Relaxed surfaces of GeSi15C16 (P-42m)

Miller indices refer to the conventional cell with roughly a = 8.7 Å, c = 4.4 Å. A slab's termination, or an adsorbate's site, needn't be the most stable one. Unless it was free, the lattice is the bulk crystal's, which may come from another functional.

A (110) slab (32 C, 2 Ge and 30 Si atoms), relaxed in r2SCAN with the first 32 atoms held:
64
Lattice="4.3695 0 0 0 12.3582 0 0 0 24.7213" pbc="T T F"
C 1.132 0 9.992
Si 2.185 1.559 10.034
C 1.087 3.094 10.045
Si 2.185 4.636 10.049
Si 2.185 7.722 10.049
C 1.087 9.264 10.045
Si 2.185 10.799 10.034
C 1.093 6.179 10.055
Ge 0 0 11.592
C 3.237 1.6 11.592
Si 4.366 3.105 11.592
C 3.276 4.642 11.592
Si 0 6.179 11.592
C 3.276 7.716 11.592
Si 4.366 9.253 11.592
C 3.237 10.758 11.592
C 1.087 3.094 13.139
Si 2.185 4.636 13.135
C 1.093 6.179 13.129
Si 2.185 7.722 13.135
C 1.087 9.264 13.139
C 1.132 0 13.192
Si 2.185 1.559 13.151
Si 2.185 10.799 13.151
Si 0.004 0 14.697
C 3.282 1.547 14.686
Si 0 3.09 14.682
C 3.282 4.632 14.677
Si 0.004 6.179 14.666
C 3.282 7.726 14.677
Si 0 9.269 14.682
C 3.282 10.811 14.686
C 1.15 0 6.96
C 1.145 3.092 6.982
C 1.136 6.179 6.985
C 1.145 9.266 6.982
Si 1.989 1.546 7.198
Si 1.985 4.637 7.209
Si 1.985 7.721 7.209
Si 1.989 10.812 7.198
Si 0.021 0 8.429
Si 0.014 3.094 8.447
Si 0.014 9.264 8.447
C 3.325 1.548 8.476
C 3.315 4.636 8.486
Si 0.014 6.179 8.457
C 3.315 7.722 8.486
C 3.325 10.81 8.476
C 1.125 3.088 16.243
C 1.163 6.179 16.202
C 1.125 9.271 16.243
C 1.132 0 16.255
Si 2.197 1.544 16.281
Si 2.199 4.626 16.27
Si 2.199 7.732 16.27
Si 2.197 10.814 16.281
Si 4.169 0 17.526
Si 4.164 3.071 17.526
Si 4.164 9.287 17.526
Ge 4.188 6.179 17.598
C 3.319 1.534 17.75
C 3.319 10.824 17.75
C 3.263 4.577 17.786
C 3.263 7.781 17.786

A (110) slab (32 C, 2 Ge and 30 Si atoms), relaxed in r2SCAN with the first 32 atoms held:
64
Lattice="4.3695 0 0 0 12.3582 0 0 0 24.7838" pbc="T T F"
Ge 0 0 10.055
C 3.237 1.6 10.055
Si 4.366 3.105 10.055
C 3.276 4.642 10.055
Si 0 6.179 10.055
C 3.276 7.716 10.055
Si 4.366 9.253 10.055
C 3.237 10.758 10.055
Si 2.185 1.559 11.614
C 1.087 3.094 11.602
Si 2.185 4.636 11.598
C 1.093 6.179 11.592
Si 2.185 7.722 11.598
C 1.087 9.264 11.602
Si 2.185 10.799 11.614
C 1.132 0 11.655
C 3.282 1.547 13.149
Si 0 3.09 13.144
C 3.282 4.632 13.14
Si 0.004 6.179 13.129
C 3.282 7.726 13.14
Si 0 9.269 13.144
C 3.282 10.811 13.149
Si 0.004 0 13.16
C 1.132 6.179 14.634
C 1.093 0 14.697
Si 2.185 1.543 14.691
C 1.087 3.085 14.687
Si 2.185 4.62 14.675
Si 2.185 7.738 14.675
C 1.087 9.273 14.687
Si 2.185 10.815 14.691
C 3.339 1.552 6.983
C 3.317 4.637 6.988
C 3.317 7.721 6.988
C 3.339 10.806 6.983
Si 4.175 0 7.191
Si 4.17 3.099 7.21
Si 4.163 6.179 7.215
Si 4.17 9.259 7.21
C 1.175 0 8.42
Si 2.2 1.562 8.438
Si 2.2 10.796 8.438
C 1.125 3.097 8.49
Si 2.195 4.638 8.459
C 1.127 6.179 8.491
Si 2.195 7.72 8.459
C 1.125 9.261 8.49
Si 0.009 0 16.291
C 3.308 1.536 16.253
Si 0.006 3.07 16.285
C 3.275 4.578 16.256
Ge 0.011 6.179 16.297
C 3.275 7.78 16.256
Si 0.006 9.288 16.285
C 3.308 10.822 16.253
Si 1.974 1.542 17.532
Si 1.974 10.816 17.532
Si 1.98 4.615 17.566
Si 1.98 7.743 17.566
C 1.132 0 17.76
C 1.116 3.078 17.764
C 1.116 9.28 17.764
C 1.203 6.179 17.861

A (100) slab (32 C, 2 Ge and 30 Si atoms), relaxed in r2SCAN with the first 36 atoms held:
64
Lattice="4.3695 0 0 0 8.7386 0 0 0 31.3395" pbc="T T F"
C 3.282 1.094 11.276
C 1.093 3.283 11.275
C 3.276 5.456 11.275
C 1.087 7.645 11.276
Si 2.185 0 12.353
Si 0.004 2.195 12.362
Si 2.185 4.369 12.37
Si 4.366 6.543 12.362
C 1.132 1.131 13.426
C 3.237 7.607 13.426
C 3.282 3.282 13.464
C 1.087 5.457 13.464
Ge 0 0 14.557
Si 2.185 2.204 14.557
Si 0 4.369 14.557
Si 2.185 6.534 14.557
C 3.237 1.131 15.689
C 1.087 3.282 15.651
C 3.282 5.457 15.651
C 1.132 7.607 15.689
Si 2.185 4.369 16.744
Si 2.185 0 16.762
Si 4.366 2.195 16.753
Si 0.004 6.543 16.753
C 1.087 1.094 17.839
C 3.276 3.283 17.84
C 1.093 5.456 17.84
C 3.282 7.645 17.839
Si 0 0 18.927
Si 2.185 2.187 18.927
Si 0 4.369 18.927
Si 2.185 6.552 18.927
C 3.282 1.094 20.014
C 1.093 3.283 20.013
C 3.276 5.456 20.013
C 1.087 7.645 20.014
C 3.908 0.512 7.186
C 0.462 8.227 7.186
Si 2.185 0 7.971
Si 0.187 2.21 7.992
Si 2.185 4.369 7.975
Si 4.183 6.529 7.992
C 3.314 3.255 9.049
C 1.055 5.484 9.049
C 1.198 1.135 9.148
C 3.171 7.604 9.148
Si 0 0 10.173
Si 2.236 2.209 10.207
Si 0 4.369 10.158
Si 2.133 6.529 10.207
Si 2.185 0 21.136
Si 0.057 2.159 21.084
Si 2.185 4.369 21.107
Si 4.312 6.58 21.084
C 3.389 3.241 22.14
C 0.98 5.498 22.14
C 1.154 1.138 22.232
C 3.216 7.601 22.232
Si 2.349 2.192 23.273
Si 0 4.369 23.317
Si 2.021 6.546 23.273
Ge 0 0 23.463
C 1.719 3.861 24.107
C 2.65 4.878 24.107

A (221) slab (80 C, 5 Ge and 75 Si atoms), relaxed in r2SCAN with the first 32 atoms held:
160
Lattice="12.3582 0 0 6.1791 10.7029 0 0 0 24.6589" pbc="T T F"
C 1.547 0.899 12.018
C 4.632 0.894 12.025
C 7.726 0.894 12.025
C 10.811 0.899 12.018
C 3.085 3.563 12.017
C 9.273 3.563 12.017
C 12.358 3.574 12.012
C 4.579 6.212 11.995
C 7.779 6.212 11.995
C 10.821 6.243 12.018
C 13.895 6.243 12.018
C 9.273 8.917 12.013
C 12.358 8.916 12.025
C 15.443 8.917 12.013
C 6.179 8.984 11.996
C 6.179 3.569 12.086
Si 3.09 1.784 12.649
Si 9.269 1.784 12.649
Si 12.358 1.796 12.639
Si 10.815 4.461 12.648
Si 13.901 4.461 12.648
Ge 6.179 7.136 12.649
Si 9.284 7.133 12.647
Si 12.358 7.136 12.649
Si 15.432 7.133 12.647
Si 7.738 9.82 12.637
Si 16.979 9.82 12.637
Si 6.179 1.779 12.664
Si 4.62 4.452 12.66
Si 7.738 4.452 12.66
Si 10.815 9.811 12.65
Si 13.901 9.811 12.65
C 6.179 1.921 6.929
C 6.179 7.207 7.044
C 12.358 1.848 7.114
C 4.633 4.529 7.146
C 7.726 4.529 7.146
C 12.358 7.179 7.112
C 10.743 9.812 7.133
C 13.973 9.812 7.133
C 7.727 9.863 7.115
C 16.989 9.863 7.115
C 10.805 4.49 7.165
C 13.911 4.49 7.165
C 9.268 7.163 7.239
C 15.448 7.163 7.239
Ge 6.179 0.073 7.294
C 3.093 1.814 7.279
C 9.265 1.814 7.279
Si 12.358 0.054 7.383
Si 4.663 2.742 7.415
Si 7.695 2.742 7.415
Si 6.179 5.432 7.442
Si 12.358 5.394 7.39
Si 7.705 8.082 7.437
Si 17.011 8.082 7.437
Si 3.066 0.005 7.637
Si 9.292 0.005 7.637
Si 10.84 2.721 7.608
Si 13.876 2.721 7.608
Si 9.27 5.369 7.601
Si 15.446 5.369 7.601
Si 10.83 8.047 7.583
Si 13.886 8.047 7.583
C 6.179 -0.001 9.534
C 12.358 0.015 9.484
C 4.546 2.637 9.464
C 7.813 2.637 9.464
C 10.825 2.677 9.546
C 13.892 2.677 9.546
C 12.358 5.349 9.506
C 6.179 5.411 9.464
C 9.28 5.351 9.541
C 15.437 5.351 9.541
C 7.745 8.027 9.499
C 10.817 8.033 9.537
C 13.899 8.033 9.537
C 16.971 8.027 9.499
C 9.259 10.698 9.556
C 15.458 10.698 9.556
Si 6.179 8.93 10.049
Si 1.546 0.897 10.111
Si 4.61 0.878 10.098
Si 7.748 0.878 10.098
Si 10.812 0.897 10.111
Si 3.06 3.568 10.113
Ge 6.179 3.566 10.062
Si 9.298 3.568 10.113
Si 12.358 3.566 10.109
Si 4.615 6.247 10.083
Si 7.743 6.247 10.083
Si 10.812 6.251 10.105
Si 13.904 6.251 10.105
Si 9.276 8.918 10.115
Si 12.358 8.915 10.111
Si 15.44 8.918 10.115
C 12.358 1.851 14.548
C 7.778 9.774 14.543
C 10.818 9.809 14.55
C 13.898 9.809 14.55
C 16.939 9.774 14.543
C 3.089 1.783 14.564
C 6.179 1.783 14.56
C 9.269 1.783 14.564
C 4.634 4.466 14.569
C 7.724 4.466 14.569
C 10.813 4.466 14.565
C 13.903 4.466 14.565
C 9.272 7.127 14.56
C 12.358 7.136 14.565
C 15.445 7.127 14.56
C 6.179 7.136 14.66
Si 3.115 0.003 15.161
Si 9.243 0.003 15.161
Si 4.636 2.668 15.167
Si 7.722 2.668 15.167
Si 10.811 2.694 15.176
Si 13.905 2.694 15.176
Si 6.179 5.345 15.218
Si 12.358 5.349 15.177
Si 3.094 5.354 15.172
Si 9.264 5.354 15.172
Si 7.74 8.013 15.209
Si 10.821 8.033 15.159
Si 13.895 8.033 15.159
Si 16.977 8.013 15.209
Ge 6.179 10.694 15.169
Si 12.358 10.701 15.183
C 12.358 10.701 16.989
C 4.65 2.648 17.136
C 7.708 2.648 17.136
C 1.568 2.655 17.118
C 10.79 2.655 17.118
C 3.102 5.356 17.145
C 6.179 5.354 17.145
C 9.256 5.356 17.145
C 12.358 5.385 17.12
C 4.634 8.02 17.132
C 7.724 8.02 17.132
C 10.826 8.055 17.132
C 13.891 8.055 17.132
C 9.296 10.701 17.133
C 15.42 10.701 17.133
C 6.179 10.667 17.283
Si 1.562 0.878 17.42
Si 10.796 0.878 17.42
Si 3.108 3.559 17.39
Si 6.179 3.583 17.391
Si 9.25 3.559 17.39
Si 10.807 6.261 17.401
Si 13.909 6.261 17.401
Si 9.251 8.91 17.385
Si 15.465 8.91 17.385
Si 4.751 0.826 17.914
Si 7.607 0.826 17.914
Si 4.667 6.262 17.937
Si 7.691 6.262 17.937
Si 12.358 9.045 17.899
Si 6.179 8.834 17.953
Ge 12.358 3.565 18.183

A (221) slab (80 C, 5 Ge and 75 Si atoms), relaxed in r2SCAN with the first 32 atoms held:
160
Lattice="12.3582 0 0 6.1791 10.7029 0 0 0 24.6589" pbc="T T F"
C 1.547 0.899 12.018
C 4.632 0.894 12.025
C 7.726 0.894 12.025
C 10.811 0.899 12.018
C 3.085 3.563 12.017
C 9.273 3.563 12.017
C 12.358 3.574 12.012
C 4.579 6.212 11.995
C 7.779 6.212 11.995
C 10.821 6.243 12.018
C 13.895 6.243 12.018
C 9.273 8.917 12.013
C 12.358 8.916 12.025
C 15.443 8.917 12.013
C 6.179 8.984 11.996
C 6.179 3.569 12.086
Si 3.09 1.784 12.649
Si 9.269 1.784 12.649
Si 12.358 1.796 12.639
Si 10.815 4.461 12.648
Si 13.901 4.461 12.648
Ge 6.179 7.136 12.649
Si 9.284 7.133 12.647
Si 12.358 7.136 12.649
Si 15.432 7.133 12.647
Si 7.738 9.82 12.637
Si 16.979 9.82 12.637
Si 6.179 1.779 12.664
Si 4.62 4.452 12.66
Si 7.738 4.452 12.66
Si 10.815 9.811 12.65
Si 13.901 9.811 12.65
C 6.179 1.878 7.045
C 12.358 1.797 7.138
C 4.635 4.474 7.125
C 7.723 4.474 7.125
C 6.179 7.155 7.142
C 7.72 9.815 7.148
C 10.742 9.778 7.115
C 13.974 9.778 7.115
C 16.997 9.815 7.148
C 3.084 1.781 7.213
C 9.275 1.781 7.213
C 10.814 4.458 7.161
C 13.903 4.458 7.161
C 9.261 7.134 7.173
C 12.358 7.141 7.179
C 15.456 7.134 7.173
Ge 6.179 0.018 7.345
Si 12.358 0.011 7.458
Si 4.636 2.702 7.487
Si 7.722 2.702 7.487
Si 3.093 5.349 7.51
Si 9.265 5.349 7.51
Si 6.179 5.362 7.452
Si 12.358 5.352 7.521
Si 7.723 8.038 7.524
Si 16.993 8.038 7.524
Si 10.828 2.683 7.562
Si 13.888 2.683 7.562
Si 10.804 8.017 7.552
Si 13.913 8.017 7.552
Si 9.247 10.692 7.584
Si 15.469 10.692 7.584
C 6.179 -0.001 9.54
C 12.358 0.009 9.502
C 4.565 2.64 9.482
C 7.793 2.64 9.482
C 10.824 2.675 9.533
C 13.892 2.675 9.533
C 9.278 5.35 9.513
C 15.438 5.35 9.513
C 6.179 5.422 9.473
C 12.358 5.351 9.522
C 7.731 8.037 9.521
C 10.815 8.026 9.53
C 13.902 8.026 9.53
C 16.985 8.037 9.521
C 9.261 10.697 9.539
C 15.456 10.697 9.539
Si 1.545 0.895 10.106
Si 4.614 0.883 10.1
Si 7.744 0.883 10.1
Si 10.813 0.895 10.106
Si 3.068 3.565 10.101
Ge 6.179 3.568 10.082
Si 9.29 3.565 10.101
Si 12.358 3.569 10.108
Si 10.817 6.244 10.104
Si 13.9 6.244 10.104
Si 4.618 6.255 10.081
Si 7.741 6.255 10.081
Si 6.179 8.93 10.083
Si 9.27 8.919 10.112
Si 12.358 8.909 10.104
Si 15.446 8.919 10.112
C 12.358 1.85 14.55
C 7.779 9.776 14.543
C 10.82 9.809 14.55
C 13.897 9.809 14.55
C 16.938 9.776 14.543
C 3.09 1.784 14.565
C 6.179 1.782 14.56
C 9.269 1.784 14.565
C 4.633 4.466 14.57
C 7.725 4.466 14.57
C 10.813 4.466 14.567
C 13.903 4.466 14.567
C 9.271 7.127 14.559
C 12.358 7.137 14.564
C 15.445 7.127 14.559
C 6.179 7.136 14.657
Si 3.116 0.002 15.161
Si 9.242 0.002 15.161
Si 4.637 2.669 15.165
Si 7.721 2.669 15.165
Si 10.811 2.694 15.178
Si 13.905 2.694 15.178
Si 6.179 5.347 15.215
Si 12.358 5.35 15.18
Si 3.094 5.355 15.173
Si 9.265 5.355 15.173
Si 7.739 8.014 15.205
Si 10.82 8.032 15.16
Si 13.896 8.032 15.16
Si 16.977 8.014 15.205
Ge 6.179 10.695 15.171
Si 12.358 10.7 15.184
C 12.358 10.7 16.994
C 4.651 2.65 17.136
C 7.707 2.65 17.136
C 1.569 2.656 17.12
C 10.789 2.656 17.12
C 3.104 5.357 17.144
C 6.179 5.358 17.141
C 9.254 5.357 17.144
C 12.358 5.384 17.121
C 4.634 8.021 17.125
C 7.724 8.021 17.125
C 10.825 8.054 17.132
C 13.891 8.054 17.132
C 9.298 10.701 17.134
C 15.419 10.701 17.134
C 6.179 10.668 17.285
Si 1.562 0.879 17.429
Si 10.796 0.879 17.429
Si 3.107 3.561 17.399
Si 6.179 3.586 17.387
Si 9.251 3.561 17.399
Si 10.808 6.26 17.409
Si 13.908 6.26 17.409
Si 9.252 8.909 17.382
Si 15.464 8.909 17.382
Si 4.746 0.831 17.907
Si 7.612 0.831 17.907
Si 4.668 6.265 17.93
Si 7.69 6.265 17.93
Si 6.179 8.83 17.94
Si 12.358 9.038 17.898
Ge 12.358 3.567 18.188

A (211) slab (64 C, 4 Ge and 60 Si atoms), relaxed in r2SCAN with the first 48 atoms held:
128
Lattice="9.7701 0 0 -3.9084 11.7242 0 0 0 25.1914" pbc="T T F"
C 6.354 2.118 10.588
C 5.372 5.048 10.601
C 3.471 10.927 10.554
C 4.413 7.986 10.659
Si 7.827 0.986 10.952
Si 6.841 3.909 10.959
Si 5.869 6.837 10.971
Si 4.902 9.777 10.965
C 3.416 2.775 11.322
C 2.443 5.693 11.321
C 1.448 8.567 11.309
C 0.435 11.603 11.31
Si 4.885 1.644 11.673
Si 3.908 4.56 11.686
Si 2.93 7.476 11.699
Ge 1.953 10.422 11.686
C 0.483 3.423 12.045
C -1.468 9.277 12.046
C 1.459 0.492 12.051
C -0.494 6.345 12.052
Si 1.942 2.287 12.406
Si 0.974 5.211 12.414
Si -0.009 8.129 12.416
Si -0.995 11.068 12.408
C 8.311 1.14 12.776
C 7.332 4.077 12.776
C 6.355 7.001 12.785
C 5.375 9.937 12.785
Si 0 0.001 13.143
Si -0.978 2.933 13.141
Si -1.955 5.863 13.143
Si -2.932 8.792 13.144
C 5.426 1.809 13.467
C 4.4 4.724 13.501
C 3.418 7.654 13.514
C 2.459 10.591 13.572
Si 6.856 0.658 13.878
Si 5.873 3.592 13.865
Si 4.886 6.515 13.872
Si 3.915 9.443 13.884
C 2.389 2.484 14.223
C 1.461 5.38 14.235
C 0.489 8.298 14.234
C -0.506 11.172 14.222
Ge 3.908 1.303 14.599
Si 2.93 4.249 14.586
Si 1.953 7.165 14.599
Si 0.976 10.082 14.612
C 0.533 1.807 7.01
C -0.437 4.731 7.001
C -1.393 7.671 6.999
C -2.376 10.609 7.008
Si 1.699 0.573 7.492
Si 0.718 3.493 7.498
Si -0.251 6.418 7.49
Si -1.226 9.359 7.496
C 5.502 8.349 7.824
C 7.391 2.453 7.863
Si 7.813 4.22 7.904
C 6.43 5.397 7.899
Si 6.863 7.161 7.913
C 4.476 11.258 7.909
Si 8.798 1.311 7.96
Si 5.892 10.11 7.959
C 5.391 0.169 8.518
C 4.428 3.106 8.535
C 3.436 5.951 8.505
C 2.399 9.013 8.489
Ge 3.849 7.799 8.591
Si 5.82 1.935 8.664
Si 2.882 10.749 8.691
Si 4.874 4.861 8.752
C 2.468 0.831 9.148
C 0.519 6.676 9.146
C 1.487 3.746 9.154
C -0.47 9.618 9.16
Si 2.955 2.615 9.461
Si 1.971 5.527 9.467
Si 0.982 8.469 9.459
Si 0.015 11.413 9.453
C -0.481 1.469 9.891
C 8.297 4.394 9.884
C 7.323 7.324 9.888
C -3.41 10.264 9.896
Si 0.966 0.326 10.229
Si -0.018 3.25 10.223
Si -0.994 6.179 10.22
Si -1.971 9.113 10.225
C 0.474 0.159 14.969
C -0.509 3.093 14.979
C -1.479 6.021 14.967
C -2.46 8.946 14.984
Si 0.95 1.963 15.322
Si -0.007 4.877 15.317
Si -0.988 7.815 15.312
Si -1.973 10.728 15.314
C 7.335 0.829 15.708
C 6.364 3.741 15.695
C 5.384 6.691 15.694
C 4.4 9.6 15.709
Si 7.807 2.609 16.109
Si 6.827 5.536 16.094
Si 5.848 8.466 16.112
Si 4.873 11.387 16.1
C 3.457 4.404 16.455
C 2.456 7.332 16.513
C 1.465 10.262 16.489
Si 5.83 0.283 16.583
C 4.442 1.485 16.642
Si 4.865 3.285 16.643
Si 3.87 6.154 16.556
Si 2.903 9.135 16.688
C 1.465 2.111 17.219
C 0.485 5.053 17.219
Si 0.851 6.804 17.228
C -0.467 8.022 17.236
C -1.43 10.888 17.228
Si 2.811 0.93 17.273
Si 0.088 9.802 17.839
Si -0.155 1.569 17.916
C 8.317 2.776 17.879
Si -1.133 4.518 17.917
C 7.32 5.705 17.869
Si -2.095 7.442 17.919
C 6.371 8.636 17.878
Si -3.077 10.375 17.92
C 5.368 11.553 17.876
Ge 2.087 3.951 17.976

A (211) slab (64 C, 4 Ge and 60 Si atoms), relaxed in r2SCAN with the first 48 atoms held:
128
Lattice="9.7701 0 0 -3.9084 11.7242 0 0 0 25.1914" pbc="T T F"
C 6.354 2.118 10.588
C 5.372 5.048 10.601
C 3.471 10.927 10.554
C 4.413 7.986 10.659
Si 7.827 0.986 10.952
Si 6.841 3.909 10.959
Si 5.869 6.837 10.971
Si 4.902 9.777 10.965
C 3.416 2.775 11.322
C 2.443 5.693 11.321
C 1.448 8.567 11.309
C 0.435 11.603 11.31
Si 4.885 1.644 11.673
Si 3.908 4.56 11.686
Si 2.93 7.476 11.699
Ge 1.953 10.422 11.686
C 0.483 3.423 12.045
C -1.468 9.277 12.046
C 1.459 0.492 12.051
C -0.494 6.345 12.052
Si 1.942 2.287 12.406
Si 0.974 5.211 12.414
Si -0.009 8.129 12.416
Si -0.995 11.068 12.408
C 8.311 1.14 12.776
C 7.332 4.077 12.776
C 6.355 7.001 12.785
C 5.375 9.937 12.785
Si 0 0.001 13.143
Si -0.978 2.933 13.141
Si -1.955 5.863 13.143
Si -2.932 8.792 13.144
C 5.426 1.809 13.467
C 4.4 4.724 13.501
C 3.418 7.654 13.514
C 2.459 10.591 13.572
Si 6.856 0.658 13.878
Si 5.873 3.592 13.865
Si 4.886 6.515 13.872
Si 3.915 9.443 13.884
C 2.389 2.484 14.223
C 1.461 5.38 14.235
C 0.489 8.298 14.234
C -0.506 11.172 14.222
Ge 3.908 1.303 14.599
Si 2.93 4.249 14.586
Si 1.953 7.165 14.599
Si 0.976 10.082 14.612
C 0.536 1.81 7.01
C -0.44 4.735 7.011
C -1.394 7.672 7.008
C -2.374 10.613 7.007
Si 1.7 0.576 7.492
Si 0.718 3.496 7.499
Si -0.251 6.421 7.495
Si -1.228 9.361 7.497
C 5.496 8.349 7.809
Si 8.788 1.307 7.937
C 7.385 2.458 7.855
Si 7.804 4.226 7.914
C 6.414 5.395 7.866
Si 6.855 7.158 7.917
Si 5.881 10.113 7.939
C 4.466 11.258 7.869
C 5.399 0.177 8.53
C 4.434 3.102 8.542
C 3.438 5.962 8.515
C 2.408 9.016 8.502
Ge 3.859 7.805 8.605
Si 5.83 1.94 8.682
Si 4.872 4.862 8.723
Si 2.893 10.755 8.684
C 2.47 0.832 9.146
C 0.522 6.679 9.147
C 1.491 3.749 9.153
C -0.467 9.62 9.158
Si 2.956 2.616 9.465
Si 1.971 5.53 9.472
Si 0.983 8.471 9.462
Si 0.016 11.415 9.455
C -0.483 1.471 9.885
C 8.3 4.396 9.884
C 7.326 7.325 9.887
C -3.411 10.262 9.889
Si 0.963 0.325 10.224
Si -0.019 3.252 10.221
Si -0.995 6.179 10.222
Si -1.972 9.112 10.223
C 0.476 0.161 14.968
C -0.508 3.093 14.978
C -1.477 6.021 14.967
C -2.459 8.946 14.981
Si 0.952 1.963 15.325
Si -0.007 4.878 15.322
Si -0.988 7.815 15.316
Si -1.974 10.728 15.318
C 7.336 0.828 15.709
C 6.368 3.742 15.695
C 5.384 6.69 15.694
C 4.41 9.603 15.708
Si 7.812 2.608 16.11
Si 6.831 5.539 16.095
Si 5.856 8.463 16.113
Si 4.878 11.394 16.102
C 3.457 4.407 16.458
C 2.459 7.334 16.52
C 1.466 10.262 16.502
Si 5.844 0.288 16.611
C 4.445 1.483 16.645
Si 4.855 3.279 16.598
Si 3.883 6.158 16.581
Si 2.887 9.128 16.601
C 1.465 2.11 17.218
C 0.484 5.054 17.218
C -0.473 8.022 17.232
C -1.433 10.888 17.225
Si 2.815 0.931 17.297
Si 0.855 6.808 17.258
Si -0.154 1.57 17.917
C 8.317 2.776 17.879
Si -1.133 4.519 17.916
C 7.317 5.704 17.87
Si -2.096 7.442 17.919
C 6.368 8.635 17.878
Si 0.077 9.801 17.853
Si -3.078 10.374 17.918
C 5.366 11.553 17.877
Ge 2.079 3.951 17.979

A (110) slab (64 C, 4 Ge and 60 Si atoms), relaxed in r2SCAN:
128
Lattice="4.3695 0 0 0 24.7164 0 0 0 26.2582" pbc="T T F"
C 3.312 1.59 7.015
C 3.402 4.734 6.967
C 3.493 7.938 6.986
Si 4.192 3.147 7.194
Si 4.262 6.319 7.162
Ge 3.97 24.554 7.24
Si 0.042 9.504 7.291
C 4.004 11.285 7.574
Si 2.162 1.566 8.442
Si 2.247 4.679 8.422
C 1.223 6.245 8.447
Si 2.341 7.778 8.443
C 0.838 12.047 8.402
C 1.148 3.133 8.478
C 1.353 9.313 8.543
C 1.027 15.364 8.478
C 1.112 18.494 8.492
C 1.202 21.64 8.486
C 1.122 24.704 8.51
Si 2.381 10.893 8.556
Si 1.761 13.749 8.578
Si 2.187 23.176 8.56
Si 1.902 16.922 8.718
Si 1.974 20.056 8.707
C 3.147 13.775 9.945
Si 4.254 15.356 9.934
C 3.288 1.558 10.034
Si 0.026 3.103 10.046
C 3.333 4.653 10.021
Si 0.084 6.191 10.024
C 3.384 7.732 10.041
C 3.245 16.932 9.996
Si 4.34 18.496 9.95
C 3.315 20.071 9.994
Si 0.039 21.637 9.956
Si 0.021 0.022 10.076
Si 0.095 9.274 10.071
Si 4.307 12.277 10.098
C 3.328 23.185 10.054
C 3.297 10.768 10.173
C 1.206 6.174 11.525
C 0.988 15.389 11.55
C 1.085 18.507 11.513
C 1.131 0.003 11.593
Si 2.224 1.548 11.584
C 1.133 3.09 11.578
Si 2.249 4.621 11.561
Si 2.262 7.728 11.566
C 1.135 9.243 11.614
Si 2.184 10.783 11.631
C 1.065 12.329 11.6
Si 2.11 13.869 11.58
Si 2.11 16.935 11.566
Si 2.168 20.075 11.567
C 1.085 21.62 11.569
Si 2.202 23.155 11.585
C 3.315 1.539 13.129
Si 0.042 3.074 13.129
C 3.293 4.576 13.129
Ge 0.068 6.17 13.129
C 3.291 7.753 13.129
Si 0.022 9.254 13.129
C 3.283 10.792 13.129
Si 4.333 12.331 13.129
C 3.224 13.865 13.129
Si 4.307 15.395 13.129
C 3.178 16.897 13.129
Ge 4.339 18.505 13.129
C 3.229 20.115 13.129
Si 0.006 21.628 13.129
C 3.296 23.171 13.129
Si 0.026 24.713 13.129
C 1.135 9.243 14.644
Si 2.184 10.783 14.627
C 1.131 0.003 14.665
Si 2.224 1.548 14.674
C 1.133 3.09 14.681
Si 2.249 4.621 14.697
C 1.206 6.174 14.734
Si 2.262 7.728 14.693
C 1.065 12.329 14.658
Si 2.11 13.869 14.678
C 0.988 15.389 14.709
Si 2.11 16.935 14.692
C 1.085 18.507 14.745
Si 2.168 20.075 14.691
C 1.085 21.62 14.689
Si 2.202 23.155 14.673
C 3.297 10.768 16.086
Si 0.021 0.022 16.182
C 3.288 1.558 16.224
Si 0.026 3.103 16.212
C 3.333 4.653 16.237
Si 0.084 6.191 16.234
C 3.384 7.732 16.217
Si 0.095 9.274 16.187
Si 4.307 12.277 16.16
C 3.328 23.185 16.204
C 3.147 13.775 16.313
Si 4.254 15.356 16.324
C 3.245 16.932 16.262
Si 4.34 18.496 16.308
C 3.315 20.071 16.265
Si 0.039 21.637 16.302
Si 1.902 16.922 17.54
Si 1.974 20.056 17.551
C 1.353 9.313 17.715
Si 2.381 10.893 17.703
Si 1.761 13.749 17.681
Si 2.187 23.176 17.698
C 1.122 24.704 17.748
Si 2.162 1.566 17.816
C 1.148 3.133 17.78
Si 2.247 4.679 17.836
C 1.223 6.245 17.811
Si 2.341 7.778 17.816
C 1.027 15.364 17.78
C 1.112 18.494 17.766
C 1.202 21.64 17.772
C 0.838 12.047 17.856
C 4.004 11.285 18.684
Si 0.042 9.504 18.967
Ge 3.97 24.554 19.018
Si 4.192 3.147 19.064
Si 4.262 6.319 19.097
C 3.312 1.59 19.243
C 3.402 4.734 19.291
C 3.493 7.938 19.272
